Relaxed surfaces of Ca9Fe2N8 (C2/m)

Miller indices refer to the conventional cell with roughly a = 18.5 Å, b = 4.9 Å, c = 7.8 Å, beta = 111.3°. A slab's termination, or an adsorbate's site, needn't be the most stable one. Unless it was free, the lattice is the bulk crystal's, which may come from another functional.

A (010) slab (90 Ca, 20 Fe and 80 N atoms), relaxed in r2SCAN:
190
Lattice="7.7314 0 0 -1.9423 34.4709 0 0 0 24.809" pbc="T T F"
Ca -0.953 17.216 7.089
Ca -1.924 34.451 7.089
N 2.199 0.702 7.477
Ca 4.557 1.454 7.477
N 1.42 5.439 7.548
N 5.322 11.779 7.541
Ca 2.25 15.82 7.463
N 4.584 16.554 7.48
N 1.228 17.938 7.477
Ca 3.586 18.69 7.477
N 0.449 22.675 7.548
N 4.351 29.015 7.541
Ca 1.279 33.055 7.463
N 3.612 33.79 7.48
Ca 1.361 3.006 7.639
N 6.61 3.846 7.627
Fe -0.291 5.364 7.574
N 6.522 6.842 7.572
Ca 1.066 7.958 7.553
Ca 5.682 9.265 7.553
N 0.23 10.382 7.568
Fe 7.035 11.855 7.568
N 0.119 13.38 7.625
Ca 5.395 14.217 7.634
Ca 0.39 20.242 7.639
N 5.639 21.081 7.627
Fe -1.262 22.6 7.574
N 5.551 24.077 7.572
Ca 0.095 25.193 7.553
Ca 4.711 26.501 7.553
N -0.741 27.618 7.568
Fe 6.064 29.091 7.568
N -0.852 30.615 7.625
Ca 4.424 31.452 7.634
Ca 4.559 5.403 7.675
Ca 2.187 11.844 7.673
Ca 3.588 22.638 7.675
Ca 1.216 29.079 7.673
Ca 2.248 0.617 9.921
N 4.53 1.826 9.9
Fe 3.557 3.266 9.933
N 1.169 7.959 9.947
N 5.585 9.265 9.946
Fe 3.204 13.98 9.923
N 2.236 15.424 9.89
Ca 4.525 16.621 9.921
Ca 1.277 17.853 9.921
N 3.559 19.062 9.9
Fe 2.586 20.501 9.933
N 0.198 25.195 9.947
N 4.613 26.501 9.946
Fe 2.233 31.215 9.923
N 1.265 32.66 9.89
Ca 3.554 33.856 9.921
N 1.855 3.095 9.968
Ca 6.489 3.381 9.975
N 4.282 4.835 9.995
Ca 1.79 5.616 9.96
Ca 6.563 7.134 9.979
Ca 3.374 8.624 9.968
Ca 0.189 10.094 9.972
Ca 4.958 11.619 9.951
N 2.483 12.405 9.975
Ca 0.27 13.858 9.96
N 4.911 14.145 9.961
N 0.884 20.33 9.968
Ca 5.518 20.616 9.975
N 3.311 22.07 9.995
Ca 0.819 22.852 9.96
Ca 5.592 24.369 9.979
Ca 2.403 25.859 9.968
Ca -0.782 27.33 9.972
Ca 3.987 28.855 9.951
N 1.512 29.641 9.975
Ca -0.701 31.093 9.96
N 3.94 31.38 9.961
Ca 0 -0.001 12.405
N 2.198 0.618 12.405
Ca 4.527 1.487 12.408
Ca 1.489 2.972 12.409
N 6.71 3.733 12.41
Fe -0.275 5.3 12.408
Ca 4.501 5.288 12.412
N 1.428 5.453 12.409
N 6.503 6.75 12.409
Ca 1.09 7.938 12.407
Ca 5.671 9.295 12.402
N 0.258 10.484 12.4
N 5.333 11.781 12.4
Ca 2.26 11.946 12.397
Fe 7.036 11.934 12.401
N 0.051 13.501 12.399
Ca 5.272 14.262 12.4
Ca 2.235 15.747 12.401
N 4.563 16.615 12.404
Ca -0.971 17.234 12.405
N 1.227 17.854 12.405
Ca 3.555 18.722 12.408
Ca 0.518 20.207 12.409
N 5.739 20.968 12.41
Fe -1.246 22.535 12.408
Ca 3.53 22.523 12.412
N 0.457 22.688 12.409
N 5.532 23.985 12.409
Ca 0.119 25.174 12.407
Ca 4.7 26.531 12.402
N -0.713 27.719 12.4
N 4.362 29.016 12.4
Ca 1.289 29.181 12.398
Fe 6.065 29.169 12.401
N -0.92 30.736 12.4
Ca 4.301 31.497 12.4
Ca 1.263 32.982 12.401
N 3.592 33.851 12.404
N 1.85 3.089 14.848
Ca 6.491 3.376 14.849
N 4.278 4.828 14.834
Ca 6.573 7.139 14.837
Ca 3.387 8.61 14.841
Ca 0.198 10.1 14.83
Ca 4.971 11.617 14.849
N 2.48 12.399 14.815
Ca 0.272 13.853 14.834
N 4.906 14.139 14.841
N 0.879 20.324 14.848
Ca 5.52 20.611 14.849
N 3.307 22.064 14.834
Ca 5.601 24.375 14.837
Ca 2.416 25.845 14.841
Ca -0.773 27.335 14.83
Ca 4 28.853 14.849
N 1.508 29.634 14.815
Ca -0.699 31.088 14.834
N 3.935 31.374 14.841
Ca 2.236 0.613 14.889
N 4.525 1.809 14.919
Fe 3.557 3.254 14.886
Ca 1.803 5.614 14.858
N 1.177 7.968 14.863
N 5.592 9.274 14.862
Fe 3.204 13.968 14.876
N 2.231 15.407 14.909
Ca 4.513 16.616 14.888
Ca 1.265 17.848 14.889
N 3.554 19.045 14.919
Fe 2.586 20.489 14.886
Ca 0.832 22.849 14.858
N 0.206 25.204 14.863
N 4.621 26.51 14.862
Fe 2.233 31.203 14.876
N 1.26 32.643 14.909
Ca 3.542 33.851 14.888
Ca 4.574 5.39 17.136
Ca 2.202 11.831 17.134
Ca 3.603 22.625 17.136
Ca 1.231 29.066 17.134
Ca 1.366 3.017 17.175
N 6.642 3.854 17.184
Fe -0.274 5.378 17.241
N 6.531 6.851 17.241
N 0.24 10.392 17.237
Fe 7.052 11.869 17.235
N 0.151 13.388 17.182
Ca 5.4 14.227 17.17
Ca 0.395 20.252 17.175
N 5.671 21.089 17.184
Fe -1.245 22.614 17.241
N 5.56 24.087 17.241
N -0.732 27.627 17.237
Fe 6.081 29.105 17.235
N -0.82 30.623 17.182
Ca 4.429 31.463 17.17
N 2.178 0.679 17.329
Ca 4.511 1.414 17.346
N 1.439 5.454 17.268
Ca 1.079 7.968 17.256
Ca 5.695 9.276 17.256
N 5.341 11.794 17.261
Ca 2.204 15.779 17.332
N 4.562 16.531 17.332
N 1.206 17.915 17.329
Ca 3.54 18.649 17.346
N 0.468 22.69 17.268
Ca 0.108 25.204 17.256
Ca 4.724 26.511 17.256
N 4.37 29.03 17.261
Ca 1.233 33.015 17.333
N 3.591 33.767 17.332
Ca 7.714 0.018 17.72
Ca 6.743 17.253 17.72

A (31-1) slab (54 Ca, 12 Fe and 48 N atoms), relaxed in r2SCAN with the first 48 atoms held:
114
Lattice="9.9593 0 0 4.3524 17.7707 0 0 0 26.9608" pbc="T T F"
N 4.657 5.261 11.14
N 6.833 14.146 11.14
Ca 9.788 3.386 11.192
Ca 11.964 12.271 11.192
Ca 0 0 11.639
Ca 2.176 8.885 11.639
N 7.478 3.625 12.138
Ca 2.347 5.5 12.086
N 9.654 12.51 12.138
Ca 4.523 14.385 12.086
Ca 2.674 2.097 12.469
Ca 6.183 7.572 12.514
Ca 4.851 10.983 12.469
Ca 8.359 16.457 12.514
N 9.744 5.39 12.831
N 11.92 14.275 12.831
N 6.299 0.056 12.873
N 8.475 8.941 12.873
N 10.368 1.824 12.985
Fe 8.076 4.956 13.024
N 12.544 10.71 12.985
Fe 10.252 13.841 13.024
Ca 5.29 4.093 13.234
Ca 7.466 12.979 13.234
Ca 8.047 1.806 13.726
Ca 10.223 10.692 13.726
Fe 5.262 0.944 13.936
Fe 7.438 9.829 13.936
N 2.97 4.075 13.976
N 5.146 12.961 13.976
N 3.594 0.509 14.13
N 7.039 5.843 14.087
N 5.77 9.395 14.13
N 9.215 14.729 14.087
Ca 9.33 7.213 14.447
Ca 11.506 16.098 14.447
Ca 10.663 3.802 14.492
Ca 12.839 12.687 14.492
N 5.859 2.275 14.822
N 8.035 11.16 14.822
Ca 1.031 0.4 14.874
Ca 3.207 9.285 14.874
Ca 3.378 5.9 15.322
Ca 5.554 14.785 15.322
N 8.68 0.639 15.821
Ca 3.549 2.514 15.769
N 10.856 9.524 15.821
Ca 5.725 11.399 15.769
Ca 11.142 11.946 7.803
Ca 10.567 15.566 7.767
Ca 8.379 6.72 7.865
N 6.209 6.768 8.627
N 8.413 15.61 8.608
Ca 1.346 5.149 8.937
Ca 5.233 10.567 8.933
Ca 3.611 14.064 8.888
Ca 3.069 1.65 8.984
N 11.269 13.73 9.062
N 9.106 5.164 9.324
N 5 2.924 9.449
N 8.254 8.48 9.45
N 7.199 11.867 9.428
N 10.505 17.265 9.439
Ca 4.035 6.956 9.613
Fe 6.62 8.087 9.577
Ca 6.23 15.872 9.624
Fe 8.865 16.895 9.58
Ca 6.805 4.742 9.912
Ca 8.937 13.655 9.987
Fe 3.986 3.931 10.329
N 1.831 6.976 10.344
Fe 6.165 12.826 10.322
N 3.968 15.85 10.34
N 2.286 3.492 10.415
N 4.471 12.415 10.408
N 5.385 8.865 10.544
N 7.655 17.704 10.544
Ca 6.111 1.391 10.807
Ca 8.333 10.322 10.826
Ca 9.458 6.932 10.882
Ca 11.645 15.791 10.895
Ca 7.181 4.463 16.135
Ca 6.055 7.853 16.079
Ca 8.221 16.765 16.066
Ca 9.402 13.394 16.154
N 10.129 5.92 16.417
N 12.212 14.851 16.417
N 3.268 11.293 16.545
Fe 9.349 1.959 16.639
N 1.083 2.37 16.552
N 3.723 7.809 16.616
Fe 11.528 10.853 16.632
N 5.939 16.706 16.62
Ca 6.577 1.13 16.973
Ca 8.708 10.043 17.048
Ca 11.478 7.829 17.347
Ca 13.636 16.684 17.337
Fe 8.894 6.698 17.383
Fe 11.001 15.661 17.381
N 8.315 2.918 17.533
N 7.259 6.305 17.511
N 10.514 11.861 17.512
N 9.361 15.29 17.522
N 6.407 9.621 17.637
N 4.244 1.054 17.898
Ca 10.281 4.217 18.028
Ca 4.208 9.635 18.024
Ca 12.445 13.135 17.977
Ca 1.943 0.721 18.073
N 9.304 8.016 18.334
N 11.454 16.945 18.353
Ca 7.134 8.064 19.096
Ca 4.371 2.838 19.158
Ca 9.299 16.99 19.194

A (51-1) slab (72 Ca, 16 Fe and 64 N atoms), relaxed in r2SCAN with the first 64 atoms held:
152
Lattice="15.0415 0 0 -4.2124 14.7469 0 0 0 26.7714" pbc="T T F"
N 5.113 1.415 11.238
Fe 8.648 5.249 11.212
N 10.528 8.789 11.238
Fe -0.979 12.622 11.212
Ca 2.456 1.04 11.473
Ca 7.871 8.413 11.473
Ca 7.559 2.244 11.662
Ca -2.068 9.618 11.662
Ca 10.849 3.006 11.764
Ca 0.271 7.074 11.786
Ca 1.222 10.379 11.764
Ca 5.685 14.447 11.786
Ca -0.796 3.828 11.917
Ca 4.619 11.201 11.917
Ca 13.179 0.582 12.048
Ca 3.552 7.955 12.048
Ca 2.601 4.65 12.069
Ca 8.016 12.024 12.069
Ca 5.891 5.412 12.172
Ca 11.305 12.785 12.172
Ca 10.994 6.616 12.36
Ca 1.367 13.99 12.36
Fe 4.802 2.407 12.621
N 8.336 6.241 12.595
Fe 10.217 9.781 12.621
N -1.291 13.614 12.595
N 0.611 5.114 13.21
N 6.026 12.487 13.21
N 3.2 2.568 13.267
N 8.615 9.941 13.267
N 8.175 0.572 13.386
N 6.071 3.256 13.385
N -1.452 7.945 13.386
N 11.485 10.629 13.385
N 11.046 1.26 13.505
N 1.419 8.633 13.505
N 4.008 6.088 13.562
N 9.422 13.461 13.562
Fe 9.444 1.421 14.15
N 11.324 4.961 14.176
Fe -0.183 8.794 14.15
N 1.697 12.334 14.176
Ca 8.667 4.585 14.411
Ca -0.96 11.958 14.411
Ca -1.272 5.79 14.6
Ca 4.142 13.163 14.6
Ca 1.067 3.246 14.724
Ca 2.018 6.551 14.702
Ca 6.481 10.619 14.724
Ca 7.432 13.925 14.702
Ca 0 0 14.855
Ca 5.415 7.373 14.855
Ca 3.397 0.822 15.008
Ca 4.348 4.127 14.986
Ca 8.812 8.196 15.008
Ca 9.762 11.501 14.986
Ca 6.687 1.584 15.11
Ca 12.101 8.957 15.11
Ca 11.79 2.788 15.298
Ca 2.163 10.162 15.298
N 9.132 2.413 15.533
N -0.495 9.786 15.533
Fe 11.013 5.953 15.559
Fe 1.386 13.326 15.559
N 1.469 0.863 7.797
N 6.883 8.237 7.797
N 4.28 1.496 8.166
N 9.695 8.869 8.166
Fe 2.693 1.67 8.473
Ca 2.096 4.757 8.48
Fe 8.108 9.044 8.473
Ca 7.511 12.13 8.48
N 4.388 5.265 8.562
N 9.803 12.638 8.562
Ca 6.651 6.123 8.698
Ca -2.976 13.497 8.698
Ca 8.616 0.072 8.888
Ca -1.011 7.446 8.888
Ca 9.093 3.504 8.952
Ca -0.534 10.878 8.952
Ca 11.658 1.147 9.168
Ca 2.031 8.521 9.168
Ca -0.102 1.868 9.282
Ca 5.313 9.241 9.282
Ca 12.388 4.562 9.393
Ca 2.761 11.935 9.393
Ca 10.652 7.218 9.473
Ca 1.025 14.591 9.473
Ca 5.009 3.225 9.554
Ca 10.424 10.599 9.554
N 2.187 2.777 9.739
N 7.602 10.15 9.739
Fe 4.08 6.325 9.832
Fe 9.495 13.699 9.832
N 9.658 1.67 10.156
N 0.031 9.043 10.156
N 7.354 4.376 10.302
N 2.416 6.466 10.335
N -2.273 11.75 10.302
N 7.831 13.84 10.335
N 10.188 5.027 10.408
N 12.808 6.522 10.443
N 0.561 12.401 10.408
N 3.181 13.895 10.443
N 12.924 2.588 10.504
N 5.403 7.203 10.521
N 3.297 9.961 10.504
N 10.817 14.577 10.521
N 1.322 1.24 16.268
N -0.784 3.998 16.251
N 6.852 4.679 16.328
N 6.736 8.614 16.268
N 4.63 11.371 16.251
N -2.775 12.053 16.328
N 2.203 4.735 16.436
N 9.472 6.174 16.363
N 7.617 12.109 16.436
N -0.155 13.548 16.363
N 12.306 6.825 16.469
N 2.679 14.199 16.469
N 4.587 2.158 16.616
N 10.002 9.532 16.616
Fe 0.538 4.876 16.94
Fe 5.953 12.25 16.939
N 12.058 1.051 17.032
N 2.431 8.425 17.032
Ca 9.236 0.603 17.218
Ca -0.391 7.976 17.218
Ca 9.008 3.984 17.298
Ca -0.619 11.357 17.298
Ca 7.272 6.64 17.378
Ca -2.355 14.013 17.378
Ca 14.347 1.96 17.489
Ca 4.721 9.334 17.489
Ca 2.587 2.681 17.604
Ca 8.002 10.054 17.604
Ca 5.153 0.324 17.82
Ca 10.567 7.697 17.82
Ca 5.63 3.756 17.884
Ca 11.044 11.129 17.884
Ca 13.009 5.078 18.073
Ca 3.382 12.451 18.073
N 0.23 5.937 18.209
N 5.645 13.31 18.209
Fe 11.553 2.157 18.298
Ca 2.522 6.445 18.292
Fe 1.926 9.531 18.298
Ca 7.937 13.818 18.292
N 9.965 2.332 18.605
N 0.338 9.705 18.605
N 12.777 2.964 18.974
N 3.15 10.338 18.974

A (20-1) slab (36 Ca, 8 Fe and 32 N atoms), relaxed in r2SCAN with the first 30 atoms held:
76
Lattice="9.7813 0 0 2.4474 9.6539 0 0 0 28.3536" pbc="T T F"
Ca 2.446 4.197 11.694
Ca 7.336 4.197 11.694
N 2.446 6.591 12.147
Ca 4.892 6.613 12.063
N 7.337 6.591 12.147
Ca 9.782 6.613 12.063
Fe 2.446 1.323 12.232
Fe 7.336 1.323 12.232
Ca 2.448 8.928 12.26
Ca 7.338 8.928 12.26
N 4.894 9.256 12.447
N 9.785 9.256 12.447
N 2.442 2.394 13.591
N 7.333 2.394 13.591
Ca 4.892 2.655 13.942
Ca 9.783 2.655 13.942
Ca 2.447 6.169 14.412
Ca 7.337 6.169 14.412
Ca 2.444 0.029 14.881
Ca 7.335 0.029 14.881
N 4.895 0.291 15.232
N 9.785 0.291 15.232
N 4.89 3.082 16.376
N 9.78 3.082 16.376
Fe 4.891 1.361 16.591
Fe 9.781 1.361 16.591
Ca 2.446 3.411 16.563
Ca 7.336 3.411 16.563
N 2.447 5.748 16.676
N 7.338 5.748 16.676
Ca 4.889 0.37 7.497
Ca 9.78 0.37 7.497
Ca 2.445 3.152 8.403
Ca 7.336 3.152 8.403
N 4.892 3.495 8.554
N 9.783 3.495 8.554
N 4.892 6.515 9.601
N 9.783 6.515 9.601
N 2.448 9.259 9.563
N 7.339 9.259 9.563
Fe 4.891 4.786 9.72
Fe 9.782 4.786 9.72
Ca 2.447 6.895 9.671
Ca 7.338 6.895 9.671
Ca 4.893 9.181 9.794
Ca 9.784 9.181 9.794
Ca 4.891 1.939 10.384
Ca 9.781 1.939 10.384
N 2.446 1.923 10.592
N 7.337 1.923 10.592
N 4.891 4.217 11.336
N 9.781 4.217 11.336
Ca 4.892 5.727 16.767
Ca 9.783 5.727 16.767
Ca 2.45 8.117 17.077
Ca 7.341 8.117 17.077
N 4.894 8.123 17.479
N 9.785 8.123 17.479
N 4.892 0.739 18.23
N 9.783 0.739 18.23
Ca 2.447 0.82 18.541
Ca 7.337 0.82 18.541
N 2.446 3.14 18.889
N 7.337 3.14 18.889
Ca 4.891 3.186 19.017
Ca 9.782 3.186 19.017
Ca 2.446 5.405 19.146
Ca 7.337 5.405 19.146
Fe 4.893 7.531 19.085
Fe 9.784 7.531 19.085
N 4.891 5.813 19.212
N 9.782 5.813 19.212
N 4.894 8.76 20.288
N 9.785 8.76 20.289
Ca 2.449 9.111 20.308
Ca 7.34 9.111 20.308

A (11-1) slab (54 Ca, 12 Fe and 48 N atoms), relaxed in r2SCAN with the first 38 atoms held:
114
Lattice="9.5748 0 0 1.617 16.4747 0 0 0 28.2533" pbc="T T F"
Ca 6.619 2.859 12.48
Ca 2.64 11.097 12.48
Ca 3.227 1.201 12.582
Ca 8.823 9.438 12.582
N 8.206 4.519 12.926
N 4.227 12.757 12.926
Ca 10.075 6.055 13.216
N 2.715 7.197 13.18
Ca 6.097 14.292 13.216
N 8.311 15.434 13.18
Ca 8.793 0.326 13.307
Ca 4.814 8.563 13.307
N 1.198 2.078 13.686
N 3.82 3.57 13.718
N 6.794 10.315 13.686
N 9.416 11.807 13.718
Fe 5.944 0.191 14.094
Ca 6.846 5.938 14.127
Fe 1.965 8.428 14.094
Ca 2.867 14.175 14.127
Fe 2.152 3.447 14.159
Fe 7.748 11.685 14.159
N 4.275 0.068 14.535
N 9.871 8.306 14.535
N 6.897 1.561 14.567
N 2.918 9.798 14.567
Ca 8.877 3.312 14.946
Ca 4.898 11.55 14.946
Ca 3.616 5.821 15.037
Ca 9.212 14.058 15.037
N 1.401 4.679 15.073
N 6.997 12.916 15.073
N 5.485 7.356 15.327
N 11.081 15.594 15.327
Ca 4.868 2.438 15.671
Ca 10.464 10.675 15.671
Ca 1.477 0.779 15.773
Ca 7.073 9.016 15.773
Ca 8.264 5.545 7.609
Ca 1.986 3.56 8.676
Ca 4.981 5.717 8.82
Ca 7.685 12.115 8.848
N 7.002 6.919 8.865
Ca 3.514 0.221 9.09
Ca 9.128 8.295 9.088
N 5.442 1.417 9.22
Ca 7.501 2.617 9.212
N 1.52 9.604 9.201
Ca 3.524 10.998 9.265
N 9.432 4.445 9.403
N 2.599 5.706 9.629
N 5.416 12.65 9.616
Ca 6.207 8.861 9.922
Fe 4.68 2.683 10.021
Fe 0.885 5.764 10.021
Fe 10.223 10.749 10.03
N 7.916 14.052 10.093
N 8.487 10.342 10.245
Fe 6.202 14.102 10.182
Ca 11.148 16.385 10.233
N 3.014 2.416 10.428
N 5.642 4.079 10.445
N 1.647 12.065 10.504
Ca 2.531 8.085 10.825
Ca 7.606 5.679 10.873
Ca 7.894 16.345 10.931
N 9.766 7.015 10.976
Ca 3.441 13.83 11.008
N 5.457 15.458 11.025
N 8.176 1.483 11.089
N 4.343 9.676 11.067
Ca 9.762 3.127 11.632
Ca 3.562 4.809 11.688
Ca 5.824 11.452 11.701
Ca 9.594 13.442 11.726
N 1.767 15.029 12.004
N 7.946 5.084 16.248
Ca 9.694 6.67 16.527
Ca 7.908 0.511 16.622
Ca 3.889 8.661 16.552
Ca 6.15 15.304 16.565
N 9.494 2.155 17.164
N 4.255 4.655 17.229
Ca 6.272 6.283 17.245
N 5.369 10.436 17.187
Ca 1.818 3.767 17.322
N 9.521 13.098 17.277
Ca 7.182 12.028 17.428
Ca 2.107 14.434 17.38
N 8.065 8.048 17.749
N 5.082 1.222 17.826
N 4.071 16.034 17.808
Ca 8.138 3.728 18.02
N 1.225 9.771 18.008
Fe 3.511 6.011 18.072
Fe 3.415 0.955 18.233
N 1.797 6.062 18.16
Fe 9.064 9.364 18.224
Fe 8.827 14.349 18.232
Ca 3.505 11.253 18.331
N 4.297 7.463 18.638
N 7.113 14.407 18.624
N 9.855 15.668 18.85
Ca 0.594 1.022 19.041
N 2.653 2.221 19.033
Ca 6.189 9.115 18.988
N 8.192 10.509 19.053
Ca 4.581 3.417 19.163
Ca 10.159 11.818 19.165
Ca 2.027 7.998 19.405
N 2.71 13.194 19.388
Ca 4.732 14.396 19.433
Ca 6.109 0.079 19.578
Ca 1.448 14.568 20.645

A (11-1) slab (90 Ca, 20 Fe and 80 N atoms), relaxed in r2SCAN with the first 38 atoms held:
190
Lattice="9.5748 0 0 1.617 16.4747 0 0 0 36.5161" pbc="T T F"
Ca 7.868 0.56 16.612
Ca 3.89 8.797 16.612
Ca 10.073 7.138 16.713
Ca 6.094 15.376 16.713
N 9.456 2.22 17.058
N 5.477 10.457 17.058
Ca 1.75 3.755 17.348
N 3.965 4.897 17.312
Ca 7.346 11.993 17.348
N 9.561 13.135 17.312
Ca 6.064 6.264 17.439
Ca 2.085 14.501 17.439
N 5.07 1.27 17.85
N 8.044 8.015 17.818
N 1.091 9.508 17.85
N 4.065 16.253 17.818
Fe 3.214 6.129 18.226
Fe 8.81 14.366 18.226
Fe 3.402 1.148 18.291
Ca 8.095 3.638 18.258
Fe 8.997 9.385 18.291
Ca 4.116 11.876 18.258
N 1.546 6.006 18.666
N 4.168 7.498 18.698
N 7.142 14.243 18.666
N 9.764 15.736 18.698
Ca 0.552 1.013 19.077
Ca 6.148 9.25 19.077
N 2.651 2.379 19.204
Ca 4.866 3.521 19.169
N 8.247 10.617 19.204
Ca 10.461 11.759 19.169
N 6.735 5.057 19.459
N 2.756 13.294 19.459
Ca 6.118 0.138 19.803
Ca 2.139 8.375 19.803
Ca 8.322 6.717 19.904
Ca 4.343 14.954 19.904
Ca 8.242 5.522 7.609
Ca 1.955 3.567 8.676
Ca 4.959 5.715 8.834
Ca 7.673 12.13 8.836
N 6.992 6.914 8.856
Ca 3.483 0.204 9.079
Ca 9.145 8.273 9.058
N 5.401 1.409 9.238
Ca 7.449 2.618 9.23
N 1.539 9.586 9.163
Ca 3.54 10.975 9.255
N 9.403 4.449 9.418
N 2.578 5.7 9.636
N 5.411 12.633 9.618
Ca 6.242 8.883 9.879
Fe 4.628 2.677 10.024
Fe 0.863 5.767 10.033
Fe 10.24 10.729 9.992
N 7.899 14.06 10.086
Ca 11.05 16.333 10.15
N 8.502 10.341 10.198
Fe 6.181 14.096 10.193
N 2.961 2.378 10.405
N 5.599 4.075 10.451
N 1.658 12.032 10.5
Ca 2.559 8.058 10.782
Ca 7.589 5.691 10.881
N 9.747 7.036 10.98
N 4.373 9.648 11.03
Ca 3.421 13.778 10.976
N 5.41 15.445 11.038
Ca 7.85 16.346 10.97
N 8.139 1.449 11.076
Ca 9.742 3.087 11.616
Ca 3.542 4.838 11.732
Ca 5.807 11.443 11.717
Ca 9.557 13.389 11.697
N 1.708 14.991 11.93
Ca 3.145 1.065 12.49
Ca 6.545 2.894 12.485
Ca 8.907 9.438 12.518
Ca 2.62 11.023 12.503
N 8.197 4.506 12.909
N 4.193 12.698 12.958
N 2.805 7.13 13.09
Ca 10.078 6.063 13.211
Ca 4.895 8.522 13.23
Ca 6.051 14.3 13.25
N 8.223 15.45 13.245
Ca 8.77 0.237 13.259
N 1.191 2.067 13.641
N 6.852 10.296 13.646
N 9.471 11.839 13.736
N 3.838 3.595 13.774
Fe 2.047 8.369 14.038
Ca 2.686 14.212 13.958
Fe 5.884 0.225 14.119
Fe 2.162 3.419 14.142
Ca 6.881 5.881 14.223
Fe 7.795 11.668 14.153
N 4.217 0.075 14.544
N 9.954 8.287 14.512
N 2.991 9.741 14.529
N 6.839 1.593 14.571
Ca 8.889 3.26 14.927
N 1.405 4.645 15.046
Ca 4.893 11.551 14.953
Ca 3.618 5.825 15.05
N 7.005 12.885 15.057
Ca 9.184 14.067 15.09
N 5.505 7.35 15.312
N 11.048 15.61 15.374
Ca 10.486 10.609 15.635
Ca 4.844 2.461 15.701
Ca 1.475 0.759 15.764
Ca 7.068 9.028 15.763
Ca 5.144 6.486 20.753
Ca 7.368 13.052 20.815
Ca 10.737 14.755 20.752
Ca 1.726 4.905 20.881
N 2.781 16.378 21.142
N 6.707 8.164 21.204
Ca 3.028 1.447 21.426
N 5.207 2.629 21.46
Ca 8.594 9.689 21.466
N 1.232 10.869 21.47
Ca 7.319 3.963 21.563
Ca 3.323 12.254 21.589
N 5.373 13.92 21.945
N 9.221 5.773 21.988
N 2.258 7.227 22.004
N 7.994 15.438 21.972
Ca 5.331 9.633 22.293
Fe 4.417 3.846 22.363
Fe 10.05 12.094 22.374
Fe 6.328 15.289 22.397
Fe 10.165 7.145 22.478
Ca 9.526 1.302 22.559
N 8.374 11.919 22.742
N 2.741 3.675 22.781
N 5.36 5.218 22.87
N 1.446 13.447 22.875
N 3.989 0.064 23.271
Ca 6.161 1.214 23.266
Ca 7.316 6.992 23.286
Ca 2.134 9.451 23.305
Ca 3.442 15.277 23.257
N 9.407 8.384 23.426
N 8.019 2.816 23.558
N 4.015 11.007 23.607
Ca 9.592 4.491 24.013
Ca 3.305 6.075 23.998
Ca 5.666 12.62 24.031
Ca 9.067 14.449 24.026
N 0.929 0.523 24.586
Ca 2.654 2.125 24.819
Ca 6.405 4.07 24.799
Ca 8.67 10.676 24.784
Ca 2.47 12.427 24.9
N 4.073 14.065 25.44
N 6.802 0.069 25.478
Ca 8.791 1.736 25.54
N 7.839 5.866 25.487
N 2.465 8.478 25.536
Ca 5.979 15.642 25.547
Ca 4.623 9.823 25.635
Ca 9.653 7.456 25.734
N 0.979 3.482 26.016
N 6.613 11.439 26.065
N 9.251 13.136 26.111
Fe 6.031 1.418 26.323
N 3.71 5.173 26.318
N 4.313 1.454 26.43
Ca 2.778 15.655 26.366
Fe 1.972 4.784 26.525
Fe 1.774 9.747 26.483
Fe 7.584 12.837 26.492
Ca 5.97 6.631 26.637
N 6.801 2.88 26.898
N 9.633 9.814 26.88
N 2.809 11.065 27.099
Ca 8.672 4.539 27.262
Ca 4.763 12.896 27.286
N 6.811 14.105 27.278
N 1.098 5.928 27.353
Ca 8.728 15.309 27.437
Ca 3.067 7.241 27.458
Ca 4.539 3.384 27.68
N 5.22 8.6 27.66
Ca 7.253 9.799 27.682
Ca 10.257 11.947 27.841
Ca 3.97 9.992 28.907
